Relaxed structures from a DFT study of cyclo[CH2CH2CH2CHCHCH] adsorbed on Al-terminated γ-TiAl(110)

They can include metastable forms and reference structures, such as a clean host or a free molecule. Learned potentials proposed many of the starting structures, and made any amorphous part.

A slab (Al48C6H9Ti36), relaxed in rev-vdW-DF2 with the first 48 atoms held:
99
Lattice="12.1905 0 0 -4.0635 11.2331 0 0 0 27.5" pbc="T T F"
Al 0 1.404 6
Al 4.064 1.404 6
Al 8.127 1.404 6
Al 0 4.212 6
Al 4.064 4.212 6
Al 8.127 4.212 6
Al 0 7.021 6
Al 4.064 7.021 6
Al 8.127 7.021 6
Al 0 9.829 6
Al 4.064 9.829 6
Al 8.127 9.829 6
Ti 2.032 0 7.404
Ti 6.095 0 7.404
Ti 10.159 0 7.404
Ti 2.032 2.808 7.404
Ti 6.095 2.808 7.404
Ti 10.159 2.808 7.404
Ti -2.032 5.617 7.404
Ti 2.032 5.617 7.404
Ti 6.095 5.617 7.404
Ti -2.032 8.425 7.404
Ti 2.032 8.425 7.404
Ti 6.095 8.425 7.404
Al 0 1.404 8.808
Al 4.064 1.404 8.808
Al 8.127 1.404 8.808
Al 0 4.212 8.808
Al 4.064 4.212 8.808
Al 8.127 4.212 8.808
Al 0 7.021 8.808
Al 4.064 7.021 8.808
Al 8.127 7.021 8.808
Al 0 9.829 8.808
Al 4.064 9.829 8.808
Al 8.127 9.829 8.808
Ti 2.032 0 10.212
Ti 6.095 0 10.212
Ti 10.159 0 10.212
Ti 2.032 2.808 10.212
Ti 6.095 2.808 10.212
Ti 10.159 2.808 10.212
Ti -2.032 5.617 10.212
Ti 2.032 5.617 10.212
Ti 6.095 5.617 10.212
Ti -2.032 8.425 10.212
Ti 2.032 8.425 10.212
Ti 6.095 8.425 10.212
Al -0.005 1.402 11.632
Al 4.071 1.398 11.644
Al 8.129 1.413 11.635
Al 0 4.213 11.631
Al 4.063 4.2 11.637
Al 8.128 4.219 11.628
Al 0.005 7.031 11.636
Al 4.06 7.012 11.628
Al 8.126 7.023 11.632
Al 0.009 9.835 11.644
Al 4.064 9.82 11.634
Al 8.121 9.83 11.632
Ti 10.145 0 13.025
Ti 2.021 2.799 13.049
Ti 10.153 2.817 13.034
Ti -2.018 5.627 13.039
Ti 2.022 5.614 13.04
Ti 6.089 5.608 13.034
Ti 6.082 8.416 13.034
Ti 2.015 -0.001 13.062
Ti 6.166 0.001 13.086
Ti 6.122 2.801 13.067
Ti -2.038 8.434 13.05
Ti 2.058 8.433 13.068
Al 8.135 4.246 14.342
Al 4.064 6.986 14.345
Al -0.039 1.404 14.367
Al 4.069 1.404 14.355
Al -0.008 4.212 14.365
Al 4.061 4.2 14.361
Al 0.005 7.031 14.365
Al 8.119 7.024 14.358
Al 0.008 9.831 14.355
Al 8.087 9.824 14.367
Al 8.129 1.455 14.575
Al 4.06 9.78 14.574
H 5.787 0.027 16.243
H 5.979 11.21 16.445
C 4.914 11.222 16.702
C 8.329 1.242 16.764
C 4.241 9.984 16.775
H 8.996 2.102 16.915
H 4.887 9.109 16.926
H 2.287 9.101 17.142
H 6.4 2.171 17.154
C 6.167 0.021 17.281
C 6.989 1.299 17.487
C 2.894 9.957 17.485
H 5.282 0.031 17.937
H 7.183 1.451 18.565
H 3.075 9.793 18.564

A slab (Al48C6H9Ti36), relaxed in rev-vdW-DF2 with the first 48 atoms held:
99
Lattice="12.1905 0 0 -4.0635 11.2331 0 0 0 27.5" pbc="T T F"
Al 0 1.404 6
Al 4.064 1.404 6
Al 8.127 1.404 6
Al 0 4.212 6
Al 4.064 4.212 6
Al 8.127 4.212 6
Al 0 7.021 6
Al 4.064 7.021 6
Al 8.127 7.021 6
Al 0 9.829 6
Al 4.064 9.829 6
Al 8.127 9.829 6
Ti 2.032 0 7.404
Ti 6.095 0 7.404
Ti 10.159 0 7.404
Ti 2.032 2.808 7.404
Ti 6.095 2.808 7.404
Ti 10.159 2.808 7.404
Ti -2.032 5.617 7.404
Ti 2.032 5.617 7.404
Ti 6.095 5.617 7.404
Ti -2.032 8.425 7.404
Ti 2.032 8.425 7.404
Ti 6.095 8.425 7.404
Al 0 1.404 8.808
Al 4.064 1.404 8.808
Al 8.127 1.404 8.808
Al 0 4.212 8.808
Al 4.064 4.212 8.808
Al 8.127 4.212 8.808
Al 0 7.021 8.808
Al 4.064 7.021 8.808
Al 8.127 7.021 8.808
Al 0 9.829 8.808
Al 4.064 9.829 8.808
Al 8.127 9.829 8.808
Ti 2.032 0 10.212
Ti 6.095 0 10.212
Ti 10.159 0 10.212
Ti 2.032 2.808 10.212
Ti 6.095 2.808 10.212
Ti 10.159 2.808 10.212
Ti -2.032 5.617 10.212
Ti 2.032 5.617 10.212
Ti 6.095 5.617 10.212
Ti -2.032 8.425 10.212
Ti 2.032 8.425 10.212
Ti 6.095 8.425 10.212
Al 0 1.411 11.634
Al 4.066 1.412 11.636
Al 8.123 1.394 11.626
Al -0.006 4.215 11.638
Al 4.072 4.22 11.646
Al 8.127 4.204 11.63
Al -0.006 7.017 11.637
Al 4.071 7.014 11.646
Al 8.13 7.031 11.63
Al -0.001 9.826 11.634
Al 4.062 9.818 11.635
Al 8.129 9.839 11.627
Ti 2.046 0.012 13.042
Ti 10.138 2.803 13.038
Ti 10.13 5.616 13.034
Ti -2.045 8.433 13.037
Ti 2.022 11.224 13.04
Ti 6.089 11.231 13.033
Ti 2.034 2.822 13.059
Ti 6.119 2.809 13.051
Ti 2.02 5.616 13.069
Ti 6.165 5.618 13.067
Ti 2.026 8.41 13.058
Ti 6.122 8.425 13.051
Al 8.121 1.371 14.343
Al 8.13 9.864 14.342
Al -0.008 1.413 14.358
Al 4.073 1.415 14.365
Al -0.044 4.211 14.373
Al 4.096 4.224 14.368
Al -0.044 7.018 14.373
Al 4.094 7.013 14.368
Al -0.008 9.825 14.365
Al 4.065 9.814 14.36
Al 8.111 4.167 14.568
Al 8.12 7.07 14.567
H 5.985 4.314 16.598
H 9.931 5.6 16.557
H 6.017 7.004 16.609
C 8.85 5.614 16.735
C 8.168 4.38 16.774
C 8.199 6.865 16.768
H 8.801 3.506 16.976
H 8.856 7.723 16.963
C 6.764 4.377 17.38
C 6.799 6.909 17.385
H 6.64 3.475 18
H 6.711 7.811 18.012
C 6.523 5.645 18.21
H 5.485 5.659 18.58
H 7.188 5.634 19.092

A slab (Al48C6H9Ti36), relaxed in rev-vdW-DF2 with the first 48 atoms held:
99
Lattice="12.1905 0 0 -4.0635 11.2331 0 0 0 27.5" pbc="T T F"
Al 0 1.404 6
Al 4.064 1.404 6
Al 8.127 1.404 6
Al 0 4.212 6
Al 4.064 4.212 6
Al 8.127 4.212 6
Al 0 7.021 6
Al 4.064 7.021 6
Al 8.127 7.021 6
Al 0 9.829 6
Al 4.064 9.829 6
Al 8.127 9.829 6
Ti 2.032 0 7.404
Ti 6.095 0 7.404
Ti 10.159 0 7.404
Ti 2.032 2.808 7.404
Ti 6.095 2.808 7.404
Ti 10.159 2.808 7.404
Ti -2.032 5.617 7.404
Ti 2.032 5.617 7.404
Ti 6.095 5.617 7.404
Ti -2.032 8.425 7.404
Ti 2.032 8.425 7.404
Ti 6.095 8.425 7.404
Al 0 1.404 8.808
Al 4.064 1.404 8.808
Al 8.127 1.404 8.808
Al 0 4.212 8.808
Al 4.064 4.212 8.808
Al 8.127 4.212 8.808
Al 0 7.021 8.808
Al 4.064 7.021 8.808
Al 8.127 7.021 8.808
Al 0 9.829 8.808
Al 4.064 9.829 8.808
Al 8.127 9.829 8.808
Ti 2.032 0 10.212
Ti 6.095 0 10.212
Ti 10.159 0 10.212
Ti 2.032 2.808 10.212
Ti 6.095 2.808 10.212
Ti 10.159 2.808 10.212
Ti -2.032 5.617 10.212
Ti 2.032 5.617 10.212
Ti 6.095 5.617 10.212
Ti -2.032 8.425 10.212
Ti 2.032 8.425 10.212
Ti 6.095 8.425 10.212
Al -0.011 1.386 11.631
Al 4.064 1.404 11.63
Al 8.135 1.42 11.631
Al -0.005 4.206 11.619
Al 4.064 4.207 11.621
Al 0.009 7.019 11.631
Al 4.054 7.017 11.633
Al 0 9.836 11.621
Al 4.067 9.836 11.621
Al 8.131 4.245 11.654
Al 8.126 7.02 11.679
Al 8.122 9.795 11.655
Ti 6.112 0.033 13.019
Ti 2.013 2.768 13.008
Ti 6.111 2.842 13.044
Ti 10.159 2.829 13.042
Ti 2.028 5.593 12.983
Ti 2.032 8.443 12.976
Ti -2.046 11.196 13.041
Ti 6.092 11.207 13.043
Ti -1.95 5.645 13.109
Ti 6.013 5.644 13.115
Ti -1.945 8.395 13.112
Ti 6.008 8.392 13.114
Al 4.06 1.406 14.342
Al 0.027 4.183 14.335
Al 4.024 4.178 14.333
Al 0.038 9.858 14.332
Al 4.033 9.851 14.34
Al -0.004 1.383 14.357
Al 8.132 1.424 14.357
Al 8.135 4.251 14.372
Al 8.128 7.019 14.4
Al 8.12 9.786 14.369
Al 0.25 7.005 14.666
Al 3.792 7 14.677
H 2.01 4.508 16.3
H 2.007 8.762 16.535
C 2.007 7.693 16.78
C 0.756 7.045 16.855
C 3.258 7.046 16.863
H -0.092 7.711 17.078
H 4.102 7.713 17.095
H -0.151 5.097 17.222
H 4.162 5.098 17.24
C 2.006 4.885 17.338
C 0.72 5.691 17.554
C 3.289 5.693 17.564
H 2.003 3.994 17.986
H 0.567 5.865 18.636
H 3.432 5.867 18.647
